Relaxed structures from a DFT study of interstitial O near the interface of amorphous Al2O3 on amorphous InGaZn4O7

They can include metastable forms and reference structures, such as a clean host or a free molecule. Learned potentials proposed many of the starting structures, and made any amorphous part.

A periodic cell (Al104Ga22In22O311Zn88), relaxed in HSE06:
547
Lattice="11 11 0 -11 11 0 0 0 25.5228" pbc="T T T"
Zn 3.615 4.405 0.014
Al -7.365 12.357 0.037
Al 3.638 12.369 0.003
O -5.447 14.867 0.133
Zn 3.61 15.377 0.057
Zn 0.575 1.35 0.176
O -2.406 7.782 0.191
Zn 0.592 12.361 0.219
O 5.563 14.9 0.187
O -2.409 18.756 0.152
Al -0.272 4.6 0.341
Al -0.286 15.595 0.328
Zn 2.292 17.938 0.304
Zn 2.272 6.992 0.363
Zn -0.449 7.915 0.433
Zn -5.885 8.647 0.377
Zn 5.114 8.639 0.357
Zn -0.444 18.897 0.412
Ga -4.34 11.513 0.505
Ga 6.665 11.498 0.489
O -3.974 9.748 0.589
O 7.028 9.729 0.556
In -3.379 16.827 0.605
In -3.383 5.846 0.688
O -7.774 8.84 0.77
O 3.225 8.862 0.761
O 3.035 5.621 1.409
O -4.961 7.217 1.435
O 6.046 7.202 1.397
Zn -2.351 13.298 1.414
Zn 8.635 13.306 1.403
O 3.024 16.616 1.426
O -7.019 12.873 1.693
O 3.968 12.873 1.67
O -0.549 1.565 1.817
O -0.545 12.56 1.841
O -3.196 15 2.022
O -3.199 3.988 2.07
O -0.092 4.49 2.12
O 0.899 7.607 2.096
In 7.766 8.448 2.093
In -3.23 8.467 2.121
O -4.107 12.376 2.111
O 6.889 12.362 2.095
O -0.118 15.496 2.112
O 0.876 18.606 2.084
In -5.249 14.212 2.239
In 5.747 14.2 2.27
Zn -6.515 6.531 2.38
Zn 4.498 6.535 2.362
O -2.298 17.599 2.533
Zn 1.405 5.708 2.566
O -2.314 6.598 2.568
Zn -8.622 8.893 2.591
Zn 2.389 8.918 2.606
Zn 1.383 16.719 2.557
Zn -0.25 10.9 2.818
Zn 10.716 10.904 2.775
O -1.453 20.365 2.941
O -1.446 9.369 2.959
O -9.309 10.686 3.037
O 1.705 10.701 3
Ga -7.928 11.966 3.036
Ga 3.074 11.973 3.032
Zn 0.351 2.801 3.151
Zn 0.353 13.812 3.155
O -6.095 15.885 3.289
O 4.887 15.878 3.31
Zn -0.491 7.695 3.531
Zn -0.504 18.693 3.52
O -7.196 7.918 3.62
O 3.817 7.918 3.609
O -4.033 9.589 3.642
O 6.973 9.576 3.623
In -2.047 15.837 3.621
In -2.041 4.828 3.65
O 2.195 2.447 3.792
O -6.59 11.023 3.844
O 4.42 11.029 3.834
Zn 6.331 11.644 3.847
O 2.198 13.46 3.785
Zn -4.684 11.652 3.855
O -5.447 13.557 4.349
O 1.991 5.458 4.441
Zn -5.701 8.939 4.44
Zn 5.303 8.948 4.434
O 5.58 13.542 4.358
O 1.962 16.476 4.44
In 3.479 3.854 4.602
Ga -2.351 10.009 4.599
Ga 8.652 10.002 4.587
In 3.44 14.877 4.628
O -0.772 3.4 4.684
O -0.782 14.411 4.678
Zn -5.235 5.717 4.84
O -0.719 11.16 4.798
O 10.282 11.162 4.774
Zn -5.228 16.725 4.828
O 0.935 8.375 4.859
O 0.933 19.393 4.858
O -1.015 6.302 5.029
O -1.034 17.319 5.022
Zn 2.625 7.318 5.065
Zn -9.949 10.344 5.114
Zn 2.617 18.322 5.078
O -3.408 5.025 5.287
Zn 0.989 10.306 5.278
O -3.407 16.018 5.266
O -3.324 11.424 5.36
O 7.68 11.409 5.36
O -4.654 7.37 5.565
O 6.361 7.372 5.56
In 0.415 4.826 5.729
Zn -6.752 11.464 5.73
Zn 4.269 11.481 5.716
In 0.389 15.845 5.734
O -2.07 8.62 5.777
O -2.069 19.633 5.788
Ga -2.878 6.862 5.91
Zn -1.581 12.546 5.937
Zn 9.417 12.525 5.945
Ga -2.864 17.861 5.906
O 4.647 4.647 6.072
O 4.644 15.636 6.083
O -5.92 9.74 6.196
O 5.083 9.742 6.194
O -8.607 11.212 6.21
O 2.421 11.237 6.209
In -4.55 14.225 6.175
In 6.452 14.219 6.185
In -0.253 7.915 6.586
In -0.243 18.956 6.583
O 1.802 3.571 6.688
O 1.802 14.595 6.672
O 3.249 7.731 6.842
Zn -4.376 10.803 6.906
Zn 6.63 10.802 6.913
O 3.241 18.723 6.856
Zn 1.503 1.652 7.038
O -5.636 12.459 7.016
O 5.375 12.457 7.026
Zn 1.52 12.672 7.031
O -2.814 13.464 7.14
O 8.186 13.451 7.149
Zn -5.682 8.135 7.238
Zn 5.332 8.13 7.226
O 0.571 6.152 7.421
O 0.735 9.489 7.438
Zn 2.789 9.592 7.444
O 0.551 17.169 7.419
Zn -8.249 9.581 7.454
O -0.31 1.456 7.611
O -0.299 12.476 7.595
O 0.746 20.426 7.565
O -2.264 6.901 7.728
O -2.283 17.898 7.734
Zn 4.68 5.114 7.962
Zn 4.675 16.117 7.971
Zn 2.338 6.781 8.227
O -4.75 15.043 8.183
O 6.247 15.042 8.191
Zn 2.31 17.799 8.25
O -4.246 9.638 8.44
Ga 1.962 3.828 8.536
O -5.408 6.755 8.541
O 5.59 6.755 8.536
O 6.759 9.646 8.454
Zn -1.299 13.863 8.549
Ga 1.963 14.84 8.528
Zn -1.31 2.853 8.557
Zn 0.035 10.829 8.634
Zn -6.773 12.179 8.574
Zn 4.229 12.191 8.579
Zn 0.027 21.82 8.664
Zn -3.701 5.626 8.839
Zn -4.013 13.367 8.794
Zn 6.979 13.367 8.81
Zn -3.697 16.631 8.83
Zn -0.761 5.71 8.944
O -7.172 10.296 8.926
O 3.833 10.308 8.932
O -8.447 13.116 8.915
O 2.546 13.123 8.891
Zn -0.763 16.731 8.954
O 3.115 5.113 9.116
In -2.683 8.508 9.132
In 8.325 8.511 9.133
O 3.107 16.125 9.115
O -2.219 15.469 9.347
O 0.387 4.006 9.428
O -2.223 4.466 9.355
O 0.386 15.014 9.419
O -1.499 10.119 9.681
O 9.488 10.123 9.716
O 2.359 7.744 9.84
O -5.323 12.403 9.924
O 5.667 12.412 9.945
O 2.362 18.716 9.891
Zn -5.317 10.228 10.082
Zn 5.696 10.249 10.095
O -2.448 13.035 10.071
O 8.544 13.043 10.086
O 1.164 10.962 10.245
O -0.551 7.111 10.258
O -9.841 10.962 10.273
O -0.554 18.114 10.291
O -3.473 7.088 10.409
Zn -5.485 7.268 10.406
Zn 5.523 7.285 10.393
O -3.469 18.098 10.417
In -8.168 9.606 10.691
In 2.843 9.614 10.694
Ga -2.447 11.36 10.808
Ga 8.55 11.374 10.834
Ga 1.091 7.253 11.039
In -8.87 12.687 10.991
In 2.125 12.69 10.975
Ga -2.597 3.676 11.118
Ga -2.589 14.673 11.101
Ga 1.082 18.254 11.091
Zn 3.471 5.104 11.222
O -6.254 8.836 11.246
O 4.756 8.847 11.245
Zn 3.448 16.099 11.238
O -3.833 10.369 11.349
Zn 0.394 4.4 11.39
Zn -0.224 9.963 11.382
O 7.153 10.407 11.391
Ga -5.607 13.461 11.385
Ga 5.375 13.474 11.41
O -4.406 14.883 11.354
O 6.586 14.889 11.376
Zn 0.385 15.398 11.382
Zn -0.23 20.973 11.417
O -7.301 14.182 11.529
O 3.671 14.175 11.48
Zn -2.026 6.931 11.714
Zn -2.027 17.96 11.738
O -7.529 11.31 11.813
O 3.445 11.314 11.843
O -1.414 4.927 11.856
O -6.074 6.132 11.95
O 4.942 6.146 11.939
O -1.422 15.922 11.853
O 1.706 5.77 12.041
O 1.185 8.799 12.021
O 1.686 16.752 12.072
O 1.181 19.81 12.059
O 0.717 2.659 12.165
O -1.225 11.408 12.16
O 9.777 11.432 12.182
O 0.701 13.652 12.152
O -1.617 8.627 12.632
O -1.617 19.656 12.671
Zn -4.559 5.287 12.803
Zn -4.535 16.299 12.766
O -2.562 2.635 12.902
O -2.557 13.623 12.881
Zn -6.309 7.834 12.98
Zn 4.743 7.853 12.979
Zn -3.284 9.551 13.005
Zn 7.732 9.602 13.041
Ga -0.829 1.981 13.135
O -5.389 12.614 13.12
Ga -0.834 12.957 13.108
O 5.594 12.643 13.154
Al -6.902 11.52 13.415
Al 4.082 11.55 13.439
O -3.022 6.221 13.626
O -3.012 17.236 13.617
Zn -0.001 8.537 13.656
Zn 0.005 19.576 13.707
Zn -1.354 5.279 13.81
Zn -1.35 16.262 13.802
O 3.017 7.536 13.872
O 2.975 18.512 13.9
Al 2.013 6.078 14.016
Zn -6.724 14.255 14.027
O -4.69 8.306 14.092
O 6.336 8.333 14.13
Ga -3.918 13.414 14.088
Ga 7.093 13.422 14.129
Al 1.965 17.055 14.063
Zn 1.552 2.687 14.154
O 2.71 4.438 14.23
O 0.23 6.651 14.244
Zn 1.524 13.71 14.152
Zn 4.287 14.244 14.171
O 0.183 17.664 14.235
O -6.801 9.969 14.329
O -7.829 12.653 14.28
O 3.144 12.667 14.315
O -4.844 15.063 14.315
O 2.696 15.417 14.274
O 0.184 1.244 14.423
O -0.481 3.727 14.399
O 4.215 10.003 14.357
O 0.166 12.24 14.414
O -0.487 14.716 14.422
O 6.156 15.062 14.374
O -3.808 10.602 14.594
O 7.192 10.657 14.629
O 1.216 9.59 14.779
Al 2.844 8.922 14.933
O 1.221 20.622 14.864
Al -3.466 7.305 14.975
Al -8.166 8.904 14.957
Al -3.422 18.322 14.975
Al -5.236 9.739 15.239
Al 5.774 9.781 15.272
Al 0.348 10.951 15.495
Al -10.646 11.004 15.566
O -3.281 12.856 15.742
O 7.804 12.898 15.776
O -2.007 7.832 15.851
O -1.94 18.818 15.855
O 4.351 5.707 16.003
O 1.856 6.033 16
O -1.303 10.42 15.958
O 9.7 10.416 15.96
Al -2.901 11.156 15.96
Al 8.121 11.19 15.995
Al -5.135 15.768 16.028
O 4.299 16.682 16.045
O 1.74 16.975 16.001
Al -0.241 3.778 16.11
Al 2.969 4.436 16.138
Al 0.222 6.713 16.066
O -6.456 14.243 16.127
Al -0.321 14.75 16.15
Al 5.87 15.776 16.095
Al 0.11 17.695 16.064
O -4.241 6.379 16.227
O 4.586 14.248 16.229
Al 2.89 15.461 16.196
O -4.136 17.357 16.25
O 1.489 3.267 16.259
O 1.434 14.245 16.309
O -5.711 11.147 16.537
O -0.871 5.429 16.587
O -7.827 8.402 16.598
O 3.162 8.434 16.583
O 5.315 11.194 16.601
O -0.986 16.398 16.583
O -4.676 8.886 16.691
O 6.357 8.919 16.709
O -3.583 4.18 16.991
Al -1.293 8.957 16.966
O 1.002 11.422 16.969
O -3.688 15.13 16.959
Al -1.263 19.97 16.982
O 0.318 8.204 17.059
O -10.132 11.558 17.07
Al -6.214 12.771 17.068
O 0.32 19.165 17.095
Al 4.851 12.811 17.208
O -1.271 13.818 17.244
O -1.147 2.889 17.256
Al 3.468 6.508 17.383
Al 1.599 2.008 17.531
Al 1.62 12.904 17.45
Al -3.153 13.502 17.481
Al 7.982 13.55 17.524
Al -2.593 16.412 17.481
Al 3.545 17.484 17.469
Al -2.409 5.365 17.559
O -3.299 10.982 17.702
O 7.744 11.027 17.741
Al -4.562 7.444 17.785
Al 6.379 7.495 17.81
Al 1.91 8.69 17.828
Al 1.917 19.637 17.837
O 3.065 4.739 17.922
O -7.742 12.523 17.931
Al -4.962 10.225 17.956
Al 6.085 10.277 17.995
O 3.262 12.575 18.012
O 3.032 15.733 17.98
O -4.912 13.323 18.177
O 6.224 13.362 18.249
O 4.981 6.596 18.426
O -5.92 6.497 18.457
O -3.171 6.619 18.552
O 2.384 7.215 18.613
O -3.283 17.629 18.581
O -1.529 9.438 18.666
O 2.474 18.225 18.668
O -1.508 20.453 18.673
O -8.811 10.039 18.832
O 0.723 13.742 18.795
O 1.095 2.954 18.925
O 2.221 10.057 18.853
O -1.943 15.6 19.045
Al -0.782 3.083 19.116
O -1.769 4.602 19.107
O -5.033 8.801 19.065
O 5.962 8.853 19.081
O -2.406 12.874 19.1
O 8.8 12.92 19.106
Al -1.084 14.057 19.127
Al -2.124 11.118 19.225
Al -7.688 11.333 19.24
O -5.932 11.104 19.316
O 5.108 11.185 19.343
Al 8.953 11.157 19.251
Al 3.342 11.344 19.29
Al 2.51 4.196 19.475
Al -5.289 14.098 19.698
Al 2.788 15.342 19.653
Al 5.924 14.11 19.804
O 1.624 13.873 19.903
O -4.577 15.693 20.04
O -4.405 4.727 20.108
O 1.147 5.297 20.079
Al -5.683 5.947 20.118
Al 5.181 5.946 20.056
Al -0.981 8.547 20.075
O -7.075 14.113 20.093
O 4.178 14.22 20.145
O 1.239 16.338 20.113
Al -2.85 16.653 20.142
Al -1.001 19.521 20.067
Al -2.739 5.652 20.166
O 0.742 8.438 20.175
O -0.336 11.26 20.239
O 0.726 19.416 20.157
Al 2.038 6.969 20.331
O 10.681 11.264 20.27
Al -9.819 10.153 20.429
Al 1.19 10.164 20.449
O -1.713 18.03 20.443
Al 2.012 18.012 20.364
O -1.637 7.034 20.475
O 3.571 5.588 20.627
Al 5.055 8.646 20.58
Al -5.945 8.658 20.578
O -3.262 10.773 20.567
O 7.777 10.803 20.567
O 3.696 16.628 20.683
Al -4.907 11.347 20.841
O -8.55 11.427 20.784
O 2.495 11.366 20.829
Al 6.133 11.354 20.887
O -0.648 14.04 20.927
O -0.447 3.036 20.956
O 3.332 8.331 20.969
O -7.67 8.372 20.986
O -5.112 13.065 21.119
O -5.088 7.201 21.215
O 5.876 7.154 21.174
O 6.012 13.072 21.225
Al 0.73 15.128 21.27
Al 0.599 4.362 21.434
Al -0.285 12.434 21.637
Al -0.238 1.433 21.679
O -1.462 9.208 21.662
O -5.691 9.999 21.669
O 5.316 9.991 21.661
O -1.448 20.192 21.656
Al -6.753 13.645 21.837
Al 4.303 13.702 21.893
O 2.218 3.758 22.047
O -2.559 5.579 22.047
O -2.548 16.521 22.012
O 1.856 6.647 22.135
O 2.399 14.767 22.074
Al -1.934 7.325 22.205
Al -2.602 10.478 22.242
Al 8.436 10.486 22.237
O 1.921 17.672 22.155
Al -1.951 18.273 22.183
O -10.029 10.076 22.356
O 0.933 10.145 22.394
Al 3.308 5.342 22.5
O -1.763 12.11 22.524
O 9.252 12.131 22.529
Al -8.633 11.325 22.577
Al 2.357 11.377 22.601
Al 3.368 16.376 22.552
Al 3.006 8.075 22.739
Al -7.984 8.096 22.758
O -7.032 12.162 22.768
O 3.989 12.182 22.776
O 1.065 12.715 22.848
O -6.258 15.086 22.802
O 1.084 1.621 22.939
O 4.812 15.136 22.862
O -0.037 15.672 22.9
O -0.168 4.819 22.977
O 7.658 7.919 22.998
O -3.325 7.966 23.027
O -4.153 11.33 23.008
O 6.868 11.303 23.013
O 4.235 6.832 23.144
Al 5.996 7.216 23.075
Al -4.976 7.251 23.108
O -6.732 6.873 23.192
O -0.522 18.454 23.232
O -0.527 7.517 23.283
Al -1.911 15.506 23.264
O -3.386 3.404 23.421
Al -1.993 4.606 23.362
Al -0.37 9.338 23.392
Al -5.91 10.586 23.39
Al 5.083 10.57 23.381
O -3.393 14.374 23.369
Al -0.355 20.285 23.356
O -7.719 9.868 23.494
O 3.278 9.857 23.466
Al 7.911 12.671 23.537
Al -3.083 12.655 23.552
Al 0.868 17.327 23.608
Al 0.855 6.373 23.654
Al 1.667 3.28 23.774
Al 1.643 14.34 23.755
O 8.997 9.93 23.891
O -2.017 9.969 23.915
Al -4.909 15.212 23.969
Al 6.117 15.25 24.041
O 2.313 5.101 24.08
O -5.207 8.893 24.103
O 5.778 8.863 24.075
O 2.337 16.135 24.105
O -4.404 5.914 24.246
O 1.971 7.879 24.209
O -4.46 16.881 24.204
O 1.962 18.892 24.213
Al 7.722 8.886 24.538
Al -3.272 8.911 24.577
O 3.022 13.763 24.744
O -7.972 13.744 24.766
Al -8.861 9.576 25.006
Al 2.145 9.582 24.981
O -1.866 15.743 25.05
O 0.414 3.176 25.096
O -1.885 4.767 25.142
O 0.327 9.54 25.096
O -5.935 11.425 25.085
O 5.064 11.413 25.076
O 0.434 14.173 25.123
O 0.317 20.536 25.07
O -2.969 12.485 25.275
O 8.029 12.481 25.262
O 0.385 6.166 25.422
O 2.191 11.346 25.422
O 0.377 17.15 25.387
O -8.808 11.323 25.52
